Relaxed point defects in KTl2In3Se6 (C2/m)

Each is one defect in a periodic cell, named by the atoms that it adds and removes. Nearby atoms may have rearranged, and its site needn't be the most stable one. Unless it was free, the lattice is the bulk crystal's, which may come from another functional.

One In vacancy (In14K5Se30Tl10), relaxed in r2SCAN+rVV10:
59
Lattice="-9.2916 0 7.6043 0 12.0811 0 1.1577 -18.1217 -15.2132" pbc="T T T"
Se -1.26 -16.096 -12.857
Se -1.162 -8.06 -12.9
Se -1.267 -12.089 -12.82
In -0.003 -10.105 -11.41
In -0.003 -5.937 -11.41
In -3.514 -12.051 -11.296
Se -2.335 -6.065 -9.87
Se -2.325 -10.04 -9.821
Se -2.687 -14.143 -9.364
Tl -1.008 -4.097 -7.676
K -0.98 0.037 -7.656
Tl -4.649 -14.002 -7.608
Tl -4.649 -10.007 -7.608
Tl -1.117 -8.025 -7.585
K -4.649 -6.048 -7.608
Se -6.611 -14.143 -5.852
Se -3.463 -0.003 -5.491
Se -6.972 -10.04 -5.395
Se -3.449 -8.048 -5.353
Se -3.434 -4.063 -5.405
Se 0.012 -2.046 -5.375
Se -6.963 -6.065 -5.346
Se 0.054 2.047 -5.339
Se 0.063 -6.075 -5.219
In -2.325 -2.037 -3.926
In -5.783 0.031 -3.92
In -2.26 2.045 -3.87
In -5.794 -8.06 -3.81
In -2.293 -6.055 -3.79
In -5.765 -4.092 -3.819
Se -8.037 -4.015 -2.359
Se -4.661 -1.99 -2.45
Se -8.031 -0.008 -2.396
Se -1.226 -0.035 -2.388
Se -4.582 2 -2.371
Se -8.135 -8.06 -2.316
Se -4.588 -6.072 -2.3
Se -1.218 -3.994 -2.268
Se -1.176 3.995 -2.232
Tl -6.933 1.943 -0.282
Tl -6.979 -2.072 -0.245
K -6.933 -6.092 -0.013
K -3.523 -0.051 0.01
K -0.184 6.078 0.049
Tl -0.047 10.096 -0.022
Tl -0.155 1.944 0.069
Tl -3.476 3.969 0.242
Tl -3.522 7.984 0.279
Se -5.867 -0.031 2.297
Se -5.794 4.05 2.447
Se -5.873 8.041 2.368
In -8.162 -0.015 3.787
In -4.69 1.949 3.816
In -4.661 10.062 3.807
In -8.13 4.003 3.924
In -8.195 8.085 3.867
Se -7.022 1.977 5.402
Se -7.006 10.074 5.351
Se -6.992 6.037 5.489
